Relaxed structures: Cmcm TaB(111) on P21/m Ir4Si5(001)

4 cells of TaB(111) on 4 of Ir4Si5(001), with [01-1] along [1-20]; the film is strained by +4.4% and +0.2% in the plane and −0.7% along its normal. The learned potential PET-MAD placed the film on the substrate, for up to three pairs of terminations. DFT then relaxed up to 6 Å on each side of the interface, with the rest of the substrate held and the rest of the film rigid, and the same atoms of each slab alone.

The interface (48 B, 32 Ir, 40 Si and 48 Ta atoms), relaxed in r2SCAN+rVV10:
168
Lattice="7.2229 5.8932 0 -7.2229 5.8932 0 0 0 38.4" pbc="T T F"
Si 0.906 0.921 7.339
Ir -0.901 2.473 7.253
Ir 2.711 2.473 7.253
Si -2.705 6.814 7.339
Si 0.906 6.814 7.339
Si 4.518 6.814 7.339
Ir -0.901 8.366 7.253
Ir 2.711 8.366 7.253
Si -2.701 4.216 8.054
Si 0.91 4.216 8.054
Si 4.521 4.216 8.054
Si 0.91 10.109 8.054
Si -0.898 1.401 9.215
Si -4.509 7.295 9.215
Si -0.898 7.295 9.215
Si 2.714 7.295 9.215
Ir -4.512 3.705 9.82
Ir -0.901 3.705 9.82
Ir 2.711 3.705 9.82
Ir -6.317 5.988 9.776
Ir -2.705 5.988 9.776
Ir 0.906 5.988 9.776
Ir 4.518 5.988 9.776
Ir -0.901 9.598 9.82
Si -2.705 2.422 10.844
Si 0.906 2.422 10.844
Si -2.705 8.315 10.844
Si 0.906 8.315 10.844
Si -4.513 5.288 11.635
Si -0.902 5.288 11.635
Si 2.71 5.288 11.635
Si 6.321 5.288 11.635
Ir -6.32 6.579 12.537
Ir -2.709 6.579 12.537
Ir 0.903 6.579 12.537
Ir 4.514 6.579 12.537
Ir -0.903 3.047 12.555
Ir 2.709 3.047 12.555
Ir -0.903 8.94 12.555
Ir 2.709 8.94 12.555
Si -2.706 4.322 13.429
Si 0.896 10.221 13.414
Si 0.912 4.328 13.462
Si 4.504 4.325 13.454
Si -0.89 1.304 14.231
Si -4.504 7.231 14.248
Si -0.937 7.211 14.229
Si 2.694 7.209 14.214
Ir -6.313 5.902 15.207
Ir 0.896 5.948 15.232
Ir 4.482 5.947 15.213
Ir -2.704 5.878 15.27
Ir 2.708 9.485 15.271
Ir -0.854 3.589 15.398
Ir -1.002 9.513 15.412
Ir 2.732 3.607 15.581
Si 0.874 8.246 15.81
Si -2.723 2.307 15.87
Si 0.939 2.22 16.012
Si -2.731 8.068 16.045
Si 6.328 5.566 16.906
Si -4.453 5.154 16.983
Si -0.928 5.4 17.012
Si 2.669 5.572 17.061
Si -0.908 2.842 17.709
Si -0.973 8.772 17.714
Si 2.763 2.675 17.849
Ir 4.549 6.941 17.834
Ir 0.695 7.025 17.799
Si 2.644 8.574 17.814
Ir -6.065 6.635 17.891
Ir -2.783 6.585 18.079
B -0.954 6.779 19.513
B 4.286 8.283 19.547
B 2.617 3.815 19.615
B 0.727 11.186 19.641
Ta -4.242 4.431 19.69
Ta -0.657 1.385 19.817
Ta 1.299 5.709 19.831
Ta -2.378 8.82 19.84
Ta -1.279 4.315 20.109
Ta 0.521 8.752 20.095
Ta 4.115 5.744 20.223
Ta -4.913 7.28 20.234
B -2.669 6.405 20.312
B 0.963 3.464 20.38
B 2.728 7.95 20.436
B -0.876 10.82 20.373
B -3.086 7.669 21.747
B 2.289 9.171 21.732
B 0.483 4.678 21.758
B 5.896 6.191 21.776
Ta -2.679 2.378 21.884
Ta -6.277 5.322 21.944
Ta -0.851 6.772 21.873
Ta 2.758 3.807 21.962
Ta -3.396 5.29 22.329
Ta 0.204 2.326 22.369
Ta 2.006 6.773 22.357
Ta -1.577 9.696 22.373
B -1.16 4.387 22.517
B 0.647 8.809 22.522
B 4.265 5.867 22.56
B -4.772 7.33 22.558
B 2.031 2.707 23.929
B -1.58 5.657 23.9
B 3.837 7.142 23.912
B 0.226 10.079 23.922
Ta 0.664 4.773 24.105
Ta 6.085 6.256 24.12
Ta -2.936 7.713 24.102
Ta 2.48 9.188 24.095
Ta -1.874 3.28 24.543
Ta 3.543 4.753 24.543
Ta -5.486 6.227 24.543
Ta -0.068 7.7 24.543
B 0.379 2.39 24.732
B -3.232 5.337 24.732
B 2.185 6.81 24.732
B -1.427 9.756 24.732
B -0.053 3.652 26.093
B 5.365 5.126 26.093
B -3.664 6.599 26.093
B 1.753 8.072 26.093
Ta 2.199 2.764 26.282
Ta -1.412 5.71 26.282
Ta 4.005 7.184 26.282
Ta 0.394 10.13 26.282
Ta -0.35 1.272 26.718
Ta -3.961 4.219 26.718
Ta 1.456 5.692 26.718
Ta -2.155 8.638 26.718
B -1.709 3.331 26.901
B 3.708 4.805 26.901
B -5.32 6.278 26.901
B 0.097 7.751 26.901
B 1.459 1.655 28.279
B -2.152 4.601 28.279
B 3.265 6.075 28.279
B -0.346 9.021 28.279
Ta 0.095 3.713 28.475
Ta 5.512 5.186 28.475
Ta -3.517 6.659 28.475
Ta 1.9 8.133 28.475
Ta -2.45 2.215 28.871
Ta 2.968 3.689 28.871
Ta -6.061 5.162 28.871
Ta -0.644 6.635 28.871
B -0.201 1.322 29.076
B -3.813 4.268 29.076
B 1.604 5.742 29.076
B -2.007 8.688 29.076
Ta 1.605 1.722 30.602
B -0.648 2.603 30.641
B 4.77 4.076 30.641
Ta -2.006 4.668 30.602
B -4.259 5.549 30.641
Ta 3.411 6.141 30.602
B 1.158 7.022 30.641
Ta -0.201 9.088 30.602
Ta 0.887 4.667 31.015
Ta 6.304 6.141 31.015
Ta -2.724 7.614 31.015
Ta 2.693 9.087 31.015
B -2.346 2.206 31.178
B 3.071 3.679 31.178
B -5.958 5.153 31.178
B -0.541 6.626 31.178

The strained slab of Cmcm TaB(111) alone (48 B and 48 Ta atoms), relaxed in r2SCAN+rVV10:
96
Lattice="7.2229 5.8932 0 -7.2229 5.8932 0 0 0 25.6" pbc="T T F"
B -2.801 2.299 7.011
B 2.616 3.772 7.011
B -6.413 5.245 7.011
B -0.996 6.718 7.011
Ta -0.638 1.327 7.185
Ta -4.249 4.274 7.185
Ta 1.169 5.747 7.185
Ta -2.443 8.694 7.185
B 0.908 3.352 7.515
B -2.703 6.298 7.515
B 2.714 7.771 7.515
B -0.898 10.718 7.516
Ta -1.325 4.273 7.619
Ta 4.092 5.747 7.619
Ta -4.936 7.22 7.619
Ta 0.481 8.693 7.619
B 0.463 4.705 9.144
B 5.88 6.179 9.144
B -3.148 7.652 9.144
B 2.269 9.125 9.144
Ta -2.7 2.321 9.324
Ta 2.717 3.794 9.324
Ta -6.312 5.267 9.324
Ta -0.894 6.741 9.324
Ta 0.174 2.314 9.728
Ta -3.438 5.261 9.728
Ta 1.979 6.734 9.729
Ta -1.632 9.681 9.729
B -1.192 4.357 9.932
B 4.225 5.83 9.932
B -4.804 7.304 9.932
B 0.614 8.777 9.932
B 1.985 2.693 11.307
B -1.627 5.639 11.307
B 3.791 7.113 11.307
B 0.179 10.059 11.307
Ta 0.63 4.759 11.495
Ta 6.047 6.233 11.495
Ta -2.982 7.706 11.495
Ta 2.436 9.179 11.495
Ta -1.914 3.26 11.932
Ta 3.504 4.734 11.932
Ta -5.525 6.207 11.932
Ta -0.108 7.68 11.932
B 0.339 2.37 12.12
B -3.272 5.317 12.12
B 2.145 6.79 12.12
B -1.466 9.737 12.12
B -0.092 3.633 13.481
B 5.325 5.106 13.481
B -3.704 6.58 13.481
B 1.714 8.053 13.481
Ta 2.16 2.744 13.67
Ta -1.452 5.691 13.67
Ta 3.966 7.164 13.67
Ta 0.354 10.111 13.67
Ta -0.389 1.253 14.106
Ta -4.001 4.199 14.106
Ta 1.416 5.672 14.106
Ta -2.195 8.619 14.106
B -1.748 3.312 14.289
B 3.669 4.785 14.289
B -5.36 6.259 14.289
B 0.057 7.732 14.289
B 1.42 1.635 15.667
B -2.192 4.582 15.667
B 3.226 6.055 15.667
B -0.386 9.002 15.667
Ta 0.055 3.693 15.863
Ta 5.472 5.167 15.863
Ta -3.556 6.64 15.863
Ta 1.861 8.113 15.863
Ta -2.489 2.196 16.259
Ta 2.928 3.669 16.259
Ta -6.101 5.143 16.259
Ta -0.683 6.616 16.259
B -0.241 1.302 16.464
B -3.852 4.249 16.464
B 1.565 5.722 16.464
B -2.047 8.669 16.464
Ta 1.565 1.702 17.991
B -0.687 2.583 18.029
B 4.73 4.056 18.029
Ta -2.046 4.649 17.991
B -4.299 5.53 18.029
Ta 3.371 6.122 17.991
B 1.119 7.003 18.029
Ta -0.24 9.069 17.991
Ta 0.848 4.648 18.403
Ta 6.265 6.121 18.403
Ta -2.764 7.595 18.403
Ta 2.653 9.068 18.403
B -2.386 2.187 18.566
B 3.031 3.66 18.566
B -5.997 5.133 18.566
B -0.58 6.607 18.566

The interface (48 B, 32 Ir, 40 Si and 48 Ta atoms), relaxed in r2SCAN+rVV10:
168
Lattice="7.2229 5.8932 0 -7.2229 5.8932 0 0 0 38.4" pbc="T T F"
Si -4.514 6.391 7.179
Si -0.903 6.392 7.179
Si 2.709 6.392 7.179
Si 6.32 6.391 7.179
Ir -2.71 4.96 7.535
Ir 0.902 4.96 7.535
Ir 4.513 4.96 7.535
Ir 0.902 10.853 7.535
Ir -0.905 2.453 8.601
Ir 2.707 2.453 8.601
Ir -0.905 8.347 8.601
Ir 2.707 8.347 8.601
Si 0.901 0.923 8.949
Si -2.71 6.816 8.949
Si 0.901 6.816 8.949
Si 4.513 6.816 8.949
Si -2.708 4.141 9.699
Si 0.904 4.141 9.699
Si 4.515 4.141 9.699
Si 0.903 10.034 9.699
Si -0.902 1.442 10.714
Si -4.513 7.336 10.714
Si -0.902 7.336 10.714
Si 2.71 7.336 10.714
Ir -4.516 3.705 11.327
Ir -0.905 3.705 11.327
Ir 2.707 3.705 11.327
Ir -6.32 6.019 11.284
Ir -2.709 6.019 11.284
Ir 0.902 6.019 11.284
Ir 4.514 6.019 11.284
Ir -0.905 9.598 11.327
Si -2.709 2.413 12.397
Si 0.903 2.413 12.397
Si -2.709 8.306 12.397
Si 0.903 8.307 12.397
Si -4.543 5.285 13.178
Si -0.943 5.29 13.166
Si 2.776 5.298 13.152
Si 6.354 5.303 13.198
Ir 0.935 6.567 13.991
Ir -0.948 3.046 14.087
Ir 2.772 3.053 14.069
Ir -6.301 6.604 14.101
Ir -2.744 6.59 14.131
Ir 4.551 6.592 14.075
Ir 2.717 8.952 14.085
Ir -0.878 8.969 14.229
Si 0.904 4.254 14.832
Si 4.534 4.364 15.012
Si -2.76 4.322 15.076
Si 0.927 10.243 15.056
Si -0.903 7.035 15.531
Si 2.707 7.207 15.662
Si -4.512 7.319 15.749
Si -0.866 1.462 15.889
Ir 0.911 5.789 16.624
Ir 4.549 5.994 16.79
Ir 2.759 3.551 16.865
Ir -1.011 3.744 16.855
Ir -6.245 6.071 16.888
Ir 2.484 9.376 16.893
Ir -3.162 5.831 17.009
Ir -0.487 8.615 17.36
Si -2.634 2.343 17.719
Si 0.808 2.509 17.732
Si -2.746 8.142 17.709
Si -1.036 6.113 17.864
Si 1.551 7.591 17.919
Si -0.876 10.914 17.898
Si 2.734 5.516 18.139
Si -4.868 5.111 18.542
B -2.968 5.492 19.553
B 0.64 2.546 19.737
Ta -0.693 4.463 19.731
B 2.38 6.966 19.673
Ta -4.315 7.543 19.731
B -1.138 9.96 19.706
Ta 4.701 6.074 19.751
Ta 1.092 9.016 19.885
Ta -1.427 7.515 20.142
Ta -3.272 3.071 20.195
Ta -6.836 6.041 20.157
Ta 2.164 4.441 20.295
B -1.008 2.178 20.378
B 4.436 3.732 20.366
B 0.782 6.6 20.43
B -4.599 5.167 20.507
B -1.457 3.456 21.764
B 3.976 4.944 21.768
B -5.047 6.443 21.773
B 0.35 7.877 21.789
Ta -2.784 5.532 21.929
Ta 0.807 2.565 21.988
Ta 2.614 6.987 21.952
Ta -0.991 9.968 21.972
Ta 0.058 5.494 22.381
Ta 5.487 6.981 22.379
Ta -3.519 8.447 22.358
Ta 1.872 9.929 22.409
B -3.092 3.137 22.573
B 2.327 4.613 22.595
B -6.718 6.084 22.566
B -1.292 7.56 22.553
B -3.516 4.408 23.938
B 1.888 5.874 23.95
B -1.728 8.82 23.947
B 0.076 1.449 23.951
Ta -1.278 3.517 24.137
Ta 4.138 4.998 24.133
Ta -4.883 6.464 24.124
Ta 0.532 7.925 24.136
Ta 1.597 3.498 24.572
Ta -2.015 6.444 24.572
Ta 3.403 7.918 24.572
Ta -0.209 10.864 24.572
B 0.239 5.554 24.76
B 5.656 7.028 24.76
B -3.373 8.501 24.76
B 2.044 9.974 24.76
B -1.999 2.397 26.121
B 3.418 3.87 26.121
B -5.61 5.343 26.121
B -0.193 6.817 26.121
Ta 0.253 1.508 26.31
Ta -3.358 4.455 26.31
Ta 2.059 5.928 26.31
Ta -1.552 8.875 26.31
Ta -0.49 4.436 26.746
Ta 4.927 5.91 26.746
Ta -4.102 7.383 26.746
Ta 1.316 8.856 26.746
B 1.762 3.549 26.929
B -1.849 6.496 26.929
B 3.568 7.969 26.929
B -0.044 10.916 26.929
B -0.487 0.399 28.307
B -4.098 3.346 28.307
B 1.319 4.819 28.307
B -2.293 7.766 28.307
Ta -1.852 2.457 28.504
Ta 3.566 3.931 28.504
Ta -5.463 5.404 28.504
Ta -0.046 6.877 28.504
Ta 1.022 2.433 28.899
Ta -2.59 5.38 28.899
Ta 2.827 6.853 28.899
Ta -0.784 9.8 28.899
B -0.342 4.486 29.105
B 5.075 5.959 29.105
B -3.953 7.433 29.105
B 1.464 8.906 29.105
Ta -0.341 0.466 30.631
Ta -3.953 3.413 30.631
Ta 1.465 4.886 30.631
Ta -2.147 7.832 30.631
B 2.823 2.82 30.669
B -0.788 5.767 30.669
B 4.629 7.24 30.669
B 1.018 10.187 30.669
Ta -1.059 3.412 31.044
Ta 4.358 4.885 31.044
Ta -4.67 6.358 31.044
Ta 0.747 7.832 31.044
B 1.125 2.424 31.206
B -2.487 5.371 31.206
B 2.93 6.844 31.206
B -0.681 9.79 31.206

The interface (48 B, 32 Ir, 40 Si and 48 Ta atoms), relaxed in r2SCAN+rVV10:
168
Lattice="7.2229 5.8932 0 -7.2229 5.8932 0 0 0 38.4" pbc="T T F"
Si -2.71 4.235 7.042
Si 0.901 4.235 7.042
Si 4.513 4.235 7.042
Si 0.901 10.128 7.042
Si -0.904 1.398 7.925
Si -4.516 7.291 7.925
Si -0.904 7.291 7.925
Si 2.707 7.291 7.925
Ir -0.903 3.676 8.511
Ir 2.708 3.676 8.511
Ir -0.903 9.569 8.511
Ir 2.708 9.569 8.511
Ir -6.324 6.014 8.576
Ir -2.712 6.014 8.576
Ir 0.899 6.014 8.576
Ir 4.511 6.014 8.576
Si -2.708 2.403 9.597
Si 0.903 2.403 9.597
Si -2.708 8.296 9.597
Si 0.903 8.296 9.597
Si -4.514 5.306 10.38
Si -0.903 5.306 10.38
Si 2.708 5.306 10.38
Si 6.32 5.306 10.38
Ir -0.903 3.052 11.292
Ir 2.708 3.052 11.292
Ir -6.322 6.593 11.315
Ir -2.711 6.593 11.315
Ir 0.901 6.593 11.315
Ir 4.512 6.593 11.315
Ir -0.903 8.945 11.292
Ir 2.708 8.945 11.292
Si -2.709 4.336 12.2
Si 0.903 4.336 12.2
Si 4.514 4.336 12.2
Si 0.903 10.229 12.2
Si -0.903 1.319 12.965
Si -4.514 7.212 12.965
Si -0.903 7.212 12.965
Si 2.709 7.212 12.965
Ir -6.327 5.888 14.045
Ir 2.715 3.545 14.063
Ir -0.926 3.585 14.121
Ir -2.695 5.903 14.097
Ir 0.875 5.89 14.069
Ir 4.522 5.879 14.078
Ir -0.906 9.453 14.078
Ir 2.711 9.456 14.092
Si 0.884 2.257 14.648
Si -2.716 2.231 14.696
Si -2.697 8.146 14.699
Si 0.9 8.146 14.677
Si 2.703 5.427 15.605
Si 6.322 5.422 15.668
Si -4.526 5.474 15.655
Si -0.902 5.487 15.745
Si 2.717 2.781 16.393
Si -0.928 2.912 16.424
Si -0.914 8.767 16.429
Si 2.727 8.817 16.417
Ir 0.801 1.265 16.747
Ir 0.935 7.172 16.811
Ir -2.658 7.21 16.899
Ir 4.509 7.277 16.892
Ir 2.511 4.76 17.824
Ir -0.844 10.683 17.936
Ir -4.433 4.929 17.952
Si 0.908 3.178 18.095
Ir -0.916 4.887 18.097
Si 0.935 9.092 18.106
Si -2.72 3.323 18.197
Si -2.782 9.39 18.317
B 0.895 4.989 19.689
B -4.629 6.402 19.78
Ta -2.377 7.307 19.832
B -1.003 9.35 19.764
B 4.431 7.94 19.877
Ta 3.135 6.007 19.965
Ta -0.553 2.885 20.084
Ta 1.221 10.423 20.132
Ta 0.575 7.443 20.33
Ta 2.372 3.003 20.377
Ta -3.068 4.494 20.436
B -0.811 5.369 20.444
Ta 5.976 5.959 20.447
B 0.989 0.956 20.551
B 4.596 3.815 20.602
B 2.805 8.253 20.592
B -3.058 8.454 21.909
B -1.253 4.081 21.957
B -6.702 5.578 22.027
B 2.344 7.036 21.952
Ta 0.991 4.965 22.067
Ta -4.423 6.443 22.139
Ta -0.826 9.375 22.105
Ta 4.606 7.924 22.184
Ta -1.534 6.451 22.529
Ta 0.268 2.051 22.595
Ta 3.86 4.974 22.566
Ta 2.069 9.407 22.596
B 2.507 2.939 22.736
B 0.697 7.353 22.724
B -2.912 4.407 22.763
B 6.115 5.886 22.781
B -3.334 3.141 24.147
B 0.276 6.084 24.106
B -5.138 7.558 24.132
B -1.537 10.492 24.125
Ta -1.078 4.031 24.314
Ta -6.505 5.489 24.34
Ta 2.519 6.962 24.314
Ta -2.889 8.442 24.297
Ta 1.788 4.042 24.755
Ta -3.629 5.515 24.755
Ta 5.4 6.989 24.755
Ta -0.017 8.462 24.755
B 0.43 1.985 24.943
B 4.042 4.932 24.943
B -1.376 6.405 24.943
B 2.236 9.352 24.943
B -0.001 0.723 26.304
B 3.61 3.67 26.304
B -1.807 5.143 26.304
B 1.804 8.089 26.304
Ta -3.167 3.085 26.493
Ta 0.445 6.031 26.493
Ta -4.972 7.505 26.493
Ta -1.361 10.451 26.493
Ta -0.299 3.103 26.929
Ta 3.313 6.05 26.929
Ta -2.104 7.523 26.929
Ta 1.507 10.47 26.929
B 1.954 3.99 27.112
B -3.464 5.464 27.112
B 5.565 6.937 27.112
B 0.148 8.41 27.112
B 1.51 2.72 28.49
B -3.907 4.194 28.49
B 5.122 5.667 28.49
B -0.295 7.14 28.49
Ta 0.146 0.662 28.687
Ta 3.757 3.609 28.687
Ta -1.66 5.082 28.687
Ta 1.952 8.029 28.687
Ta -2.398 2.16 29.082
Ta 1.213 5.107 29.082
Ta -4.204 6.58 29.082
Ta -0.593 9.527 29.082
B -0.15 3.054 29.288
B 3.461 6 29.288
B -1.956 7.473 29.288
B 1.656 10.42 29.288
Ta 1.656 2.654 30.814
Ta -3.761 4.127 30.814
Ta 5.268 5.6 30.814
Ta -0.15 7.074 30.814
B -0.597 1.773 30.852
B 3.015 4.719 30.852
B -2.402 6.193 30.852
B 1.209 9.139 30.852
Ta -0.868 4.128 31.227
Ta -6.285 5.601 31.227
Ta 2.744 7.074 31.227
Ta -2.673 8.548 31.227
B -2.295 2.169 31.389
B 1.316 5.116 31.389
B -4.101 6.589 31.389
B -0.49 9.536 31.389
